Relaxed crystal structures

Sb(BF4)F4 (P21/c), relaxed in r2SCAN+rVV10:
{"group": "P2_1/c", "cell": {"a": 7.959, "b": 7.821, "c": 8.931, "beta": 116.03}, "sites": [["Sb", "4e", 0.7439, 0.1494, 0.7461], ["B", "4e", 0.1744, 0.2731, 0.8831], ["F", "4e", 0.0101, 0.166, 0.761], ["F", "4e", 0.2036, 0.3901, 0.7607], ["F", "4e", 0.5138, 0.1031, 0.7405], ["F", "4e", 0.7419, 0.385, 0.745], ["F", "4e", 0.8683, 0.1142, 0.9742], ["F", "4e", 0.6591, 0.1286, 0.5176], ["F", "4e", 0.322, 0.1726, 0.9545], ["F", "4e", 0.1149, 0.3646, 0.9757]]}
